Relaxed structures: R-3c LaAlO3(01-12) on I41/amd TiO2(112)

1 cell of LaAlO3(01-12) on 1 of TiO2(112), with [2-1-10] along [1-10]; the film is strained by +2.2% and +0.1% in the plane and −0.6% along its normal. The learned potential PET-MAD placed the film on the substrate, for up to three pairs of terminations. DFT then relaxed up to 6 Å on each side of the interface, with the rest of the substrate held and the rest of the film rigid, and the same atoms of each slab alone.

The interface (10 Al, 10 La, 62 O and 16 Ti atoms), relaxed in r2SCAN+rVV10:
98
Lattice="5.3533 0 0 0 5.4594 0 0 0 51.2" pbc="T T F"
O 5.276 2.22 6.714
O 4.09 4.95 6.716
Ti 4.228 1.005 7.701
Ti 5.136 3.733 7.701
O 0.067 0.151 8.695
O 3.947 2.88 8.696
O 2.679 0.786 8.956
O 1.334 3.515 8.958
Ti 2.595 2.453 9.984
Ti 1.419 5.182 9.98
O 1.326 1.464 10.949
O 2.688 4.193 10.95
O 3.99 2.121 11.334
O 0.023 4.851 11.332
Ti 0 1.102 12.295
Ti 4.015 3.832 12.295
O 4.015 0.102 13.268
O 0 2.831 13.268
O 1.338 0.79 13.655
O 2.677 3.52 13.655
Ti 1.338 2.519 14.628
Ti 2.677 5.249 14.628
O 2.677 1.519 15.601
O 1.338 4.249 15.601
O 0 2.208 15.988
O 4.015 4.937 15.988
Ti 4.015 1.207 16.961
Ti 0 3.937 16.961
O 0 0.207 17.934
O 4.015 2.937 17.934
O 2.677 0.895 18.321
O 1.338 3.625 18.321
Ti 2.677 2.625 19.294
Ti 1.338 5.354 19.294
O 1.324 1.633 20.216
O 2.607 4.346 20.332
O 4.05 2.373 20.596
O 0.015 5.057 20.695
Ti 0.017 1.394 21.607
Ti 3.968 4.129 21.648
O 4.029 0.409 22.553
O 5.087 3.005 22.643
O 1.528 1.51 22.879
O 2.793 3.823 23.22
Ti 2.525 0.173 23.76
Ti 1.086 3.133 23.929
O 0.773 4.928 24.016
O 2.885 0.477 25.457
O 0.476 2.781 25.564
La 0.134 0.325 26.099
O 4.231 4.422 27.522
Al 0.203 3.023 27.635
O 1.498 4.437 27.641
Al 2.867 0.299 27.682
O 4.218 1.643 27.653
O 1.491 1.596 27.78
La 2.88 3.037 29.405
O 2.995 0.206 29.521
O 0.087 3.098 29.502
La 0.197 0.29 29.591
O 1.605 1.717 31.237
O 1.483 4.445 31.333
Al 2.874 0.285 31.392
Al 0.213 3.025 31.386
O 4.282 1.593 31.468
O 4.164 4.328 31.517
La 0.206 0.288 33.257
O 2.729 0.326 33.258
O 0.362 2.976 33.256
La 2.887 3.01 33.256
O 4.164 1.706 35.048
O 4.284 4.438 34.998
Al 2.885 0.28 35.135
Al 0.208 3.01 35.135
O 1.605 4.312 35.222
O 1.488 1.588 35.272
O 3.038 0.236 37.011
La 0.21 0.27 37.011
O 0.053 3.046 37.013
La 2.882 3.007 37.012
O 1.608 1.698 38.753
O 1.487 4.425 38.803
Al 2.884 0.27 38.889
Al 0.208 3 38.889
O 4.282 1.572 38.977
O 4.164 4.307 39.027
La 0.205 0.257 40.725
O 0.395 2.97 40.699
O 2.719 0.303 40.824
La 2.906 2.983 40.856
O 4.274 1.654 42.546
Al 0.242 2.989 42.46
O 4.294 4.36 42.513
Al 2.784 0.268 42.763
O 1.423 1.604 42.799
O 1.447 4.364 42.768
La 5.307 0.259 44.275
O 3.204 0.247 44.547

The strained slab of R-3c LaAlO3(01-12) alone (10 Al, 10 La and 30 O atoms), relaxed in r2SCAN+rVV10:
50
Lattice="5.3533 0 0 0 5.4594 0 0 0 32" pbc="T T F"
O 2.545 0.33 6.577
La 0.408 0.32 6.857
O 4.336 1.671 8.349
O 4.352 4.423 8.311
Al 2.963 0.306 8.356
O 1.492 1.683 8.627
O 1.505 4.384 8.592
Al 0.189 3.047 8.67
O 3.065 0.272 10.298
La 2.87 3.05 10.269
La 0.219 0.317 10.402
O 0.019 3.072 10.431
O 1.616 1.73 12.085
O 1.502 4.459 12.144
Al 2.895 0.307 12.226
O 4.285 1.611 12.329
Al 0.207 3.037 12.263
O 4.167 4.345 12.378
La 0.209 0.305 14.118
O 2.732 0.344 14.119
O 0.365 2.993 14.118
La 2.89 3.028 14.117
O 4.167 1.724 15.909
O 4.287 4.455 15.86
Al 2.887 0.298 15.996
Al 0.211 3.027 15.996
O 1.491 1.605 16.133
O 1.608 4.33 16.084
La 0.213 0.288 17.872
O 3.041 0.253 17.873
La 2.885 3.025 17.873
O 0.056 3.063 17.874
O 1.611 1.715 19.614
O 1.49 4.443 19.664
Al 2.887 0.287 19.751
O 4.285 1.59 19.839
Al 0.211 3.017 19.751
O 4.167 4.324 19.888
La 0.208 0.274 21.586
O 0.398 2.987 21.561
O 2.722 0.321 21.685
La 2.909 3 21.717
Al 0.245 3.007 23.321
O 4.277 1.671 23.408
O 4.297 4.377 23.374
Al 2.787 0.285 23.625
O 1.45 4.382 23.63
O 1.425 1.622 23.661
La 5.31 0.276 25.137
O 3.207 0.265 25.409
